Relaxed point defects in MgHg2Se2S (Cmc21)

Each is one defect in a periodic cell, named by the atoms that it adds and removes. Nearby atoms may have rearranged, and its site needn't be the most stable one. Unless it was free, the lattice is the bulk crystal's, which may come from another functional.

One interstitial Si atom (Hg24Mg12S12Se24Si), relaxed in r2SCAN+rVV10 with the lattice free:
73
Lattice="-12.6699 -0.0173 -0.1886 0.2057 0.0787 13.7508 18.7117 11.0187 -20.2815" pbc="T T T"
Hg 14.548 9.839 -17.087
Mg 6.119 9.907 -17.062
Hg 10.407 9.799 -16.963
S 6.187 9.884 -14.631
Se 14.555 9.818 -14.412
Se 10.227 10.145 -14.358
Hg 8.22 8.391 -13.882
Hg 4.153 8.615 -13.735
Mg 12.338 8.955 -13.502
Se 8.302 8.756 -11.155
S 12.624 8.543 -11.108
Se 4.225 8.649 -11.068
Hg 7.995 6.377 -10.259
Hg 4.25 6.126 -10.151
Mg 0.061 6.312 -10.21
Hg 10.573 9.773 -10.19
Hg 14.634 9.906 -10.189
Mg 6.24 9.97 -10.164
S -0.167 6.286 -7.787
Se 8.445 5.922 -7.701
S 6.464 9.666 -7.745
Se 4.275 6.15 -7.512
Se 14.524 9.671 -7.521
Se 10.544 9.859 -7.549
Hg -1.967 4.673 -6.898
Hg 1.924 5.152 -6.852
Hg 4.216 8.778 -6.932
Hg 8.475 8.363 -6.764
Mg 6.329 4.837 -6.724
Mg 12.477 8.503 -6.584
S 6.244 4.857 -4.284
Se -2.163 4.956 -4.286
Se 1.843 4.983 -4.164
S 12.658 8.637 -4.17
Se 4.311 8.68 -4.244
Se 8.393 8.646 -4.123
Hg -2.075 2.348 -3.922
Mg -6.374 2.6 -3.509
Hg 4.12 6.121 -3.498
Hg 1.995 2.373 -3.395
Mg -0.178 6.39 -3.391
Hg 8.138 6.172 -3.157
Se -2.129 1.19 -1.369
S -6.386 2.595 -1.067
S 11.667 7.128 -0.984
Hg -1.463 3.529 -0.869
Se 1.912 2.527 -0.781
Se 4.218 6.147 -0.778
Se 8.439 5.933 -0.606
Hg -8.543 1.338 -0.299
Mg 0.156 0.804 -0.059
Hg -4.557 1.128 -0.129
Mg 6.267 4.864 0.137
Hg 1.906 5.416 0.145
Si -0.529 5.485 0.094
Se -1.702 5.344 2.185
S 0.146 1.139 2.378
Se -8.203 1.289 2.37
Se -4.116 1.414 2.46
S 6.45 4.883 2.582
Se 2.28 5.002 2.842
Hg -1.788 2.762 2.922
Hg 2.212 2.395 3.36
Mg -6.226 2.627 3.355
Se -1.84 2.423 5.684
S -6.235 2.695 5.79
Se 2.035 2.685 6.022
Hg -4.156 1.376 6.477
Hg -8.403 1.67 6.723
Mg 0.16 1.129 6.779
S 0.251 1.166 9.216
Se -4.204 1.369 9.188
Se -8.187 1.359 9.352
